Relaxed structures from a DFT study of As on Si's site at the Frank partial of interstitial type in Si (Fd-3m)

They can include metastable forms and reference structures, such as a clean host or a free molecule. Learned potentials proposed many of the starting structures, and made any amorphous part.

The defect in the dipole's cell (AsSi623, charge -1), relaxed in r2SCAN:
624
Lattice="20.0514 -20.3168 -0.0005 20.2121 20.3168 -0.0013 0 0 15.3992" pbc="T T T"
Si 25.352 -12.391 0.021
Si 18.632 -9.754 0.019
Si 14.097 -9.146 0.005
Si 20.884 -9.01 0.04
Si 14.13 -6.754 0.044
Si 25.565 6.768 0.042
Si 18.81 9.02 0.039
Si 25.6 9.16 0.003
Si 21.062 9.764 0.018
Si 14.343 12.402 0.018
Si 25.367 -10.048 0.059
Si 27.654 -9.518 0.103
Si 27.651 -7.136 0.12
Si 20.912 -6.659 0.08
Si 29.917 -6.557 0.13
Si 23.192 -5.974 0.101
Si 16.362 -5.887 0.068
Si 23.235 -3.6 0.141
Si 16.382 -3.509 0.119
Si 11.808 -2.8 0.121
Si 18.657 -2.734 0.13
Si 21.034 2.746 0.129
Si 27.881 2.814 0.12
Si 23.309 3.521 0.119
Si 16.453 3.61 0.141
Si 23.333 5.9 0.067
Si 16.499 5.985 0.101
Si 9.775 6.565 0.133
Si 18.78 6.669 0.079
Si 12.04 7.147 0.121
Si 12.04 9.529 0.103
Si 14.325 10.058 0.059
Si 29.93 -4.159 0.175
Si 25.521 -2.892 0.168
Si 18.709 -0.363 0.194
Si 20.981 0.375 0.193
Si 14.168 2.902 0.169
Si 9.757 4.168 0.178
Si 25.508 -0.474 0.282
Si 14.179 0.484 0.283
Si 11.922 -0.288 0.426
Si 27.765 0.302 0.424
Si 8.306 -1.341 1.473
Si 31.363 1.358 1.475
Si 6.019 -1.139 1.598
Si 33.648 1.214 1.597
Si 19.751 -19.144 1.749
Si 35.903 -1.954 1.737
As 33.747 -1.098 1.655
Si 5.956 1.123 1.655
Si 3.847 1.955 1.738
Si 37.818 1.99 1.731
Si 22.097 18.344 1.731
Si 19.951 19.161 1.748
Si 17.549 -15.984 1.836
Si 6.409 -4.778 1.84
Si 8.524 -3.637 1.842
Si 31.163 3.663 1.843
Si 33.281 4.795 1.84
Si 22.149 16 1.834
Si 24.114 -16.06 1.869
Si 19.747 -15.198 1.854
Si 13.051 -13.191 1.868
Si 26.438 -13.249 1.945
Si 19.74 -12.866 1.898
Si 15.238 -12.219 1.888
Si 21.978 -12.143 1.92
Si 15.252 -9.859 1.926
Si 10.799 -9.562 1.892
Si 17.484 -9.012 1.948
Si 10.872 -7.191 1.887
Si 33.337 -4.73 1.89
Si 35.634 -4.253 1.865
Si 6.359 4.741 1.898
Si 28.821 7.207 1.886
Si 22.212 9.024 1.946
Si 28.899 9.578 1.891
Si 24.444 9.873 1.925
Si 17.719 12.153 1.918
Si 24.457 12.233 1.886
Si 19.957 12.877 1.896
Si 26.642 13.211 1.866
Si 13.257 13.258 1.944
Si 19.953 15.209 1.852
Si 28.739 -10.436 2.032
Si 22 -9.807 1.962
Si 24.278 -9.182 1.986
Si 31.002 -7.488 2.041
Si 24.301 -6.819 2.023
Si 17.509 -6.649 1.989
Si 26.583 -6.202 2.048
Si 12.977 -6.01 1.972
Si 19.771 -5.881 2.008
Si 12.977 -3.58 2.036
Si 26.712 3.593 2.035
Si 19.922 5.893 2.008
Si 26.718 6.023 1.97
Si 13.109 6.213 2.049
Si 22.185 6.661 1.988
Si 15.39 6.83 2.022
Si 8.692 7.501 2.042
Si 15.416 9.193 1.986
Si 17.694 9.817 1.961
Si 10.956 10.448 2.032
Si 26.617 -3.796 2.084
Si 19.807 -3.518 2.05
Si 28.897 -3.148 2.136
Si 22.093 -2.792 2.069
Si 15.231 -2.722 2.052
Si 22.118 -0.417 2.125
Si 17.572 0.428 2.126
Si 24.46 2.735 2.051
Si 17.598 2.803 2.069
Si 10.792 3.16 2.138
Si 19.884 3.529 2.05
Si 13.071 3.806 2.085
Si 15.309 -0.33 2.18
Si 24.381 0.343 2.179
Si 28.801 -0.711 2.425
Si 10.882 0.722 2.426
Si 8.831 -0.069 3.335
Si 30.847 0.093 3.343
Si 5.045 -1.934 3.546
Si 32.503 -1.582 3.613
Si 2.89 -1.162 3.646
Si 36.811 1.183 3.644
Si 7.157 1.595 3.575
Si 34.655 1.948 3.558
Si 20.762 -18.341 3.679
Si 36.851 -1.129 3.679
Si 2.848 1.152 3.663
Si 18.936 18.35 3.672
Si 20.824 -15.997 3.775
Si 23.043 -15.261 3.797
Si 16.448 -15.22 3.767
Si 16.406 -12.896 3.81
Si 23.071 -12.947 3.842
Si 18.625 -12.095 3.827
Si 11.945 -10.221 3.817
Si 9.722 -6.538 3.802
Si 5.204 -4.225 3.755
Si 9.749 -4.152 3.79
Si 32.25 -3.879 3.81
Si 7.443 3.882 3.82
Si 29.935 4.169 3.793
Si 34.487 4.241 3.753
Si 29.973 6.555 3.8
Si 32.093 7.733 3.797
Si 27.752 10.236 3.816
Si 21.071 12.106 3.826
Si 27.813 12.599 3.796
Si 23.288 12.909 3.807
Si 16.624 12.957 3.839
Si 23.246 15.232 3.765
Si 16.657 15.272 3.798
Si 18.875 16.007 3.772
Si 25.352 -12.39 3.871
Si 25.368 -10.047 3.909
Si 18.632 -9.753 3.869
Si 14.097 -9.146 3.854
Si 20.884 -9.01 3.89
Si 14.13 -6.755 3.894
Si 20.912 -6.659 3.93
Si 16.362 -5.887 3.918
Si 23.333 5.9 3.917
Si 18.78 6.669 3.929
Si 25.565 6.768 3.892
Si 18.81 9.02 3.889
Si 25.6 9.16 3.853
Si 21.062 9.764 3.868
Si 14.325 10.058 3.908
Si 14.344 12.402 3.871
Si 27.655 -9.517 3.953
Si 27.652 -7.134 3.97
Si 29.919 -6.553 3.983
Si 23.192 -5.974 3.951
Si 29.932 -4.154 4.027
Si 23.236 -3.6 3.991
Si 16.382 -3.508 3.969
Si 25.521 -2.892 4.019
Si 11.808 -2.8 3.971
Si 18.657 -2.734 3.979
Si 18.71 -0.363 4.044
Si 20.982 0.375 4.043
Si 21.035 2.746 3.979
Si 27.88 2.813 3.97
Si 14.168 2.902 4.019
Si 23.309 3.521 3.969
Si 16.454 3.61 3.991
Si 9.757 4.168 4.028
Si 16.499 5.985 3.95
Si 9.775 6.565 3.983
Si 12.04 7.147 3.97
Si 12.04 9.529 3.953
Si 25.507 -0.475 4.132
Si 14.18 0.483 4.133
Si 11.922 -0.288 4.276
Si 27.762 0.302 4.277
Si 8.307 -1.341 5.323
Si 31.382 1.359 5.334
Si 6.019 -1.139 5.448
Si 33.746 -1.101 5.518
Si 5.956 1.123 5.505
Si 33.667 1.159 5.456
Si 19.745 -19.145 5.598
Si 35.848 -1.951 5.593
Si 3.847 1.955 5.588
Si 37.812 1.989 5.585
Si 22.092 18.344 5.578
Si 19.943 19.159 5.598
Si 24.113 -16.061 5.719
Si 17.546 -15.985 5.687
Si 19.745 -15.199 5.704
Si 13.053 -13.195 5.717
Si 19.739 -12.867 5.748
Si 15.238 -12.219 5.739
Si 10.799 -9.563 5.741
Si 10.872 -7.191 5.737
Si 6.409 -4.778 5.689
Si 33.336 -4.729 5.746
Si 35.633 -4.25 5.719
Si 8.524 -3.637 5.691
Si 31.164 3.657 5.692
Si 6.359 4.74 5.748
Si 33.281 4.792 5.69
Si 28.822 7.206 5.736
Si 28.899 9.578 5.74
Si 24.457 12.233 5.736
Si 19.956 12.878 5.746
Si 26.642 13.211 5.716
Si 19.952 15.211 5.703
Si 22.148 16.001 5.684
Si 26.438 -13.25 5.795
Si 21.977 -12.143 5.77
Si 15.252 -9.86 5.776
Si 22 -9.808 5.812
Si 24.278 -9.183 5.836
Si 17.484 -9.012 5.797
Si 17.509 -6.649 5.839
Si 12.977 -6.011 5.822
Si 26.719 6.023 5.82
Si 22.185 6.661 5.838
Si 22.212 9.024 5.796
Si 15.416 9.194 5.835
Si 17.693 9.819 5.81
Si 24.444 9.873 5.775
Si 17.718 12.155 5.768
Si 13.254 13.26 5.794
Si 28.738 -10.437 5.882
Si 31.001 -7.49 5.892
Si 24.301 -6.82 5.872
Si 26.583 -6.202 5.899
Si 19.771 -5.881 5.858
Si 26.618 -3.796 5.934
Si 12.977 -3.58 5.886
Si 19.807 -3.518 5.9
Si 22.093 -2.792 5.919
Si 15.231 -2.723 5.901
Si 24.46 2.735 5.901
Si 17.598 2.804 5.919
Si 19.884 3.529 5.9
Si 26.712 3.594 5.886
Si 13.071 3.806 5.934
Si 19.922 5.893 5.857
Si 13.109 6.213 5.898
Si 15.39 6.831 5.872
Si 8.691 7.5 5.892
Si 10.954 10.447 5.882
Si 28.896 -3.147 5.989
Si 22.119 -0.417 5.975
Si 15.309 -0.33 6.03
Si 24.381 0.343 6.03
Si 17.572 0.428 5.976
Si 10.792 3.16 5.988
Si 28.804 -0.711 6.276
Si 10.882 0.722 6.276
Si 8.831 -0.069 7.185
Si 30.852 0.082 7.19
Si 5.042 -1.935 7.394
Si 32.522 -1.584 7.425
Si 7.156 1.595 7.425
Si 34.65 1.953 7.399
Si 20.759 -18.342 7.528
Si 2.887 -1.163 7.495
Si 36.848 -1.138 7.515
Si 2.846 1.152 7.512
Si 36.802 1.176 7.496
Si 18.933 18.353 7.528
Si 20.822 -15.999 7.624
Si 23.041 -15.262 7.647
Si 16.447 -15.218 7.617
Si 5.204 -4.225 7.605
Si 9.749 -4.152 7.64
Si 29.938 4.168 7.641
Si 34.488 4.242 7.606
Si 32.094 7.732 7.646
Si 27.813 12.599 7.646
Si 23.246 15.233 7.615
Si 16.655 15.27 7.647
Si 18.872 16.009 7.623
Si 16.407 -12.895 7.659
Si 23.069 -12.948 7.692
Si 25.351 -12.392 7.721
Si 18.625 -12.094 7.677
Si 11.945 -10.222 7.667
Si 18.633 -9.753 7.719
Si 14.097 -9.147 7.704
Si 20.885 -9.01 7.74
Si 14.13 -6.755 7.743
Si 9.722 -6.539 7.652
Si 32.245 -3.872 7.665
Si 7.443 3.881 7.67
Si 29.974 6.554 7.651
Si 25.566 6.768 7.742
Si 18.81 9.021 7.738
Si 25.6 9.16 7.703
Si 21.062 9.764 7.717
Si 27.753 10.236 7.666
Si 21.07 12.106 7.675
Si 14.343 12.402 7.72
Si 23.287 12.909 7.657
Si 16.624 12.957 7.69
Si 25.367 -10.049 7.759
Si 27.653 -9.52 7.803
Si 27.65 -7.138 7.82
Si 20.913 -6.659 7.78
Si 29.915 -6.556 7.832
Si 23.193 -5.974 7.801
Si 16.362 -5.887 7.768
Si 23.236 -3.599 7.84
Si 16.382 -3.509 7.819
Si 11.808 -2.801 7.821
Si 18.657 -2.734 7.829
Si 21.035 2.746 7.829
Si 27.883 2.813 7.82
Si 23.31 3.521 7.819
Si 16.453 3.61 7.841
Si 23.333 5.9 7.767
Si 16.499 5.985 7.8
Si 9.775 6.564 7.832
Si 18.779 6.67 7.779
Si 12.04 7.146 7.82
Si 12.039 9.528 7.803
Si 14.325 10.058 7.758
Si 29.932 -4.16 7.876
Si 25.522 -2.891 7.869
Si 18.71 -0.363 7.894
Si 20.982 0.375 7.893
Si 14.168 2.902 7.869
Si 9.756 4.168 7.878
Si 25.509 -0.474 7.982
Si 14.18 0.483 7.982
Si 11.922 -0.289 8.126
Si 27.764 0.302 8.126
Si 8.304 -1.341 9.172
Si 31.38 1.358 9.176
Si 6.016 -1.139 9.298
Si 33.666 1.152 9.296
Si 19.745 -19.146 9.448
Si 35.842 -1.945 9.436
Si 33.734 -1.109 9.354
Si 5.955 1.123 9.355
Si 3.845 1.954 9.438
Si 37.811 1.986 9.431
Si 22.095 18.344 9.43
Si 19.948 19.159 9.447
Si 17.546 -15.987 9.535
Si 6.409 -4.778 9.539
Si 8.523 -3.637 9.541
Si 31.166 3.654 9.542
Si 33.28 4.794 9.539
Si 22.148 16.001 9.533
Si 24.112 -16.062 9.569
Si 19.744 -15.2 9.554
Si 26.437 -13.251 9.645
Si 13.052 -13.195 9.568
Si 19.739 -12.868 9.598
Si 15.237 -12.219 9.588
Si 21.977 -12.144 9.62
Si 15.252 -9.86 9.626
Si 10.8 -9.564 9.592
Si 17.484 -9.012 9.647
Si 10.872 -7.192 9.587
Si 33.335 -4.732 9.591
Si 35.631 -4.246 9.566
Si 6.358 4.74 9.598
Si 28.823 7.206 9.586
Si 22.212 9.024 9.646
Si 28.899 9.577 9.59
Si 24.444 9.873 9.624
Si 17.718 12.153 9.618
Si 24.457 12.233 9.586
Si 19.955 12.879 9.596
Si 26.642 13.21 9.566
Si 13.253 13.259 9.643
Si 19.952 15.211 9.551
Si 28.737 -10.439 9.731
Si 21.999 -9.808 9.661
Si 24.277 -9.183 9.686
Si 31.001 -7.492 9.74
Si 24.301 -6.821 9.722
Si 17.509 -6.649 9.689
Si 26.582 -6.203 9.748
Si 12.977 -6.011 9.672
Si 19.772 -5.881 9.708
Si 12.977 -3.581 9.736
Si 19.884 3.53 9.75
Si 26.713 3.593 9.735
Si 19.922 5.893 9.707
Si 26.719 6.024 9.67
Si 13.109 6.213 9.748
Si 22.185 6.661 9.688
Si 15.39 6.831 9.722
Si 8.69 7.499 9.742
Si 15.416 9.194 9.685
Si 17.694 9.818 9.66
Si 10.954 10.446 9.731
Si 26.618 -3.797 9.783
Si 19.807 -3.518 9.75
Si 28.896 -3.15 9.836
Si 22.093 -2.792 9.768
Si 15.231 -2.723 9.751
Si 22.119 -0.417 9.826
Si 17.572 0.428 9.826
Si 24.461 2.735 9.751
Si 17.598 2.804 9.769
Si 10.792 3.159 9.837
Si 13.07 3.806 9.784
Si 15.309 -0.33 9.88
Si 24.382 0.343 9.88
Si 28.805 -0.713 10.124
Si 10.881 0.722 10.126
Si 8.831 -0.069 11.034
Si 30.853 0.081 11.034
Si 5.042 -1.934 11.246
Si 34.648 1.951 11.238
Si 32.524 -1.586 11.272
Si 2.887 -1.163 11.347
Si 36.801 1.176 11.343
Si 7.156 1.595 11.274
Si 20.759 -18.342 11.378
Si 36.849 -1.138 11.356
Si 2.845 1.151 11.363
Si 18.933 18.353 11.376
Si 20.822 -15.999 11.474
Si 23.041 -15.262 11.497
Si 16.447 -15.219 11.466
Si 16.407 -12.895 11.509
Si 23.069 -12.948 11.541
Si 18.625 -12.095 11.526
Si 11.946 -10.222 11.519
Si 9.722 -6.539 11.502
Si 5.204 -4.225 11.455
Si 9.749 -4.152 11.489
Si 32.245 -3.874 11.511
Si 7.443 3.881 11.519
Si 29.938 4.169 11.489
Si 34.488 4.241 11.454
Si 29.974 6.554 11.502
Si 32.094 7.731 11.497
Si 27.753 10.236 11.517
Si 21.07 12.106 11.524
Si 27.813 12.599 11.496
Si 23.287 12.909 11.507
Si 16.624 12.956 11.539
Si 23.246 15.233 11.464
Si 16.655 15.27 11.491
Si 18.872 16.009 11.471
Si 25.351 -12.392 11.571
Si 25.366 -10.049 11.609
Si 18.633 -9.753 11.569
Si 14.097 -9.147 11.554
Si 20.884 -9.01 11.589
Si 14.13 -6.755 11.594
Si 20.913 -6.659 11.63
Si 16.362 -5.887 11.618
Si 23.333 5.9 11.617
Si 18.779 6.67 11.629
Si 25.565 6.768 11.592
Si 18.81 9.021 11.589
Si 25.6 9.16 11.553
Si 21.062 9.764 11.567
Si 14.325 10.058 11.608
Si 14.342 12.402 11.568
Si 27.652 -9.52 11.653
Si 27.65 -7.139 11.669
Si 29.915 -6.558 11.68
Si 23.193 -5.974 11.65
Si 29.933 -4.161 11.723
Si 23.236 -3.599 11.69
Si 16.382 -3.509 11.669
Si 25.522 -2.892 11.717
Si 11.808 -2.801 11.67
Si 18.657 -2.734 11.679
Si 18.709 -0.363 11.743
Si 20.982 0.375 11.743
Si 21.035 2.746 11.679
Si 27.883 2.813 11.67
Si 14.167 2.902 11.719
Si 23.31 3.521 11.668
Si 16.453 3.61 11.691
Si 9.756 4.168 11.727
Si 16.499 5.985 11.65
Si 9.775 6.564 11.682
Si 12.04 7.146 11.67
Si 12.039 9.528 11.652
Si 25.51 -0.474 11.833
Si 14.179 0.483 11.832
Si 11.922 -0.288 11.975
Si 27.766 0.301 11.974
Si 8.306 -1.341 13.022
Si 31.378 1.359 13.019
Si 6.019 -1.139 13.148
Si 33.664 1.156 13.137
Si 33.749 -1.104 13.19
Si 5.956 1.123 13.205
Si 19.745 -19.145 13.299
Si 35.85 -1.952 13.279
Si 3.847 1.955 13.287
Si 37.811 1.988 13.276
Si 22.092 18.344 13.282
Si 19.943 19.159 13.297
Si 24.113 -16.061 13.418
Si 17.546 -15.986 13.384
Si 19.745 -15.199 13.403
Si 13.053 -13.196 13.419
Si 19.739 -12.867 13.447
Si 15.238 -12.22 13.438
Si 10.799 -9.563 13.442
Si 10.872 -7.191 13.437
Si 6.409 -4.778 13.389
Si 33.335 -4.731 13.437
Si 35.632 -4.251 13.412
Si 8.524 -3.637 13.391
Si 31.166 3.656 13.391
Si 6.359 4.74 13.448
Si 33.282 4.79 13.389
Si 28.822 7.205 13.436
Si 28.899 9.577 13.441
Si 24.457 12.233 13.436
Si 19.956 12.878 13.446
Si 26.642 13.211 13.416
Si 19.952 15.21 13.399
Si 22.148 16.001 13.383
Si 26.437 -13.251 13.495
Si 21.977 -12.143 13.469
Si 15.252 -9.86 13.476
Si 22 -9.808 13.511
Si 24.277 -9.183 13.536
Si 17.484 -9.012 13.497
Si 17.509 -6.649 13.539
Si 12.977 -6.011 13.522
Si 26.719 6.023 13.52
Si 22.185 6.661 13.538
Si 22.212 9.024 13.495
Si 15.416 9.194 13.535
Si 17.693 9.818 13.511
Si 24.444 9.873 13.474
Si 17.718 12.154 13.467
Si 13.253 13.259 13.493
Si 28.737 -10.438 13.581
Si 31 -7.492 13.589
Si 24.301 -6.82 13.572
Si 26.582 -6.203 13.597
Si 19.771 -5.881 13.558
Si 26.616 -3.797 13.633
Si 12.977 -3.58 13.586
Si 19.807 -3.518 13.6
Si 22.093 -2.792 13.618
Si 15.231 -2.723 13.601
Si 24.461 2.735 13.6
Si 17.597 2.804 13.618
Si 19.884 3.529 13.6
Si 26.713 3.593 13.583
Si 13.071 3.806 13.634
Si 19.922 5.893 13.557
Si 13.109 6.213 13.598
Si 15.39 6.831 13.572
Si 8.691 7.499 13.592
Si 10.954 10.446 13.581
Si 28.896 -3.153 13.683
Si 22.118 -0.417 13.675
Si 15.309 -0.33 13.729
Si 24.381 0.343 13.729
Si 17.572 0.428 13.676
Si 10.792 3.16 13.687
Si 28.804 -0.718 13.975
Si 10.882 0.722 13.976
Si 8.831 -0.069 14.884
Si 30.851 0.093 14.885
Si 5.045 -1.934 15.095
Si 32.51 -1.596 15.085
Si 7.157 1.595 15.124
Si 34.653 1.943 15.079
Si 20.762 -18.341 15.226
Si 2.889 -1.162 15.195
Si 36.852 -1.13 15.193
Si 2.848 1.152 15.212
Si 36.81 1.182 15.196
Si 18.936 18.35 15.231
Si 20.824 -15.997 15.323
Si 23.042 -15.261 15.346
Si 16.447 -15.222 15.317
Si 5.204 -4.225 15.305
Si 9.749 -4.152 15.339
Si 29.937 4.168 15.337
Si 34.486 4.236 15.307
Si 32.093 7.734 15.345
Si 27.813 12.6 15.345
Si 23.246 15.232 15.314
Si 16.658 15.271 15.339
Si 18.875 16.006 15.321
Si 16.406 -12.897 15.358
Si 23.07 -12.947 15.391
Si 18.624 -12.096 15.376
Si 11.945 -10.22 15.368
Si 9.722 -6.538 15.352
Si 32.247 -3.884 15.365
Si 7.443 3.882 15.369
Si 29.974 6.555 15.352
Si 27.752 10.236 15.366
Si 21.071 12.106 15.374
Si 23.288 12.909 15.357
Si 16.625 12.956 15.391
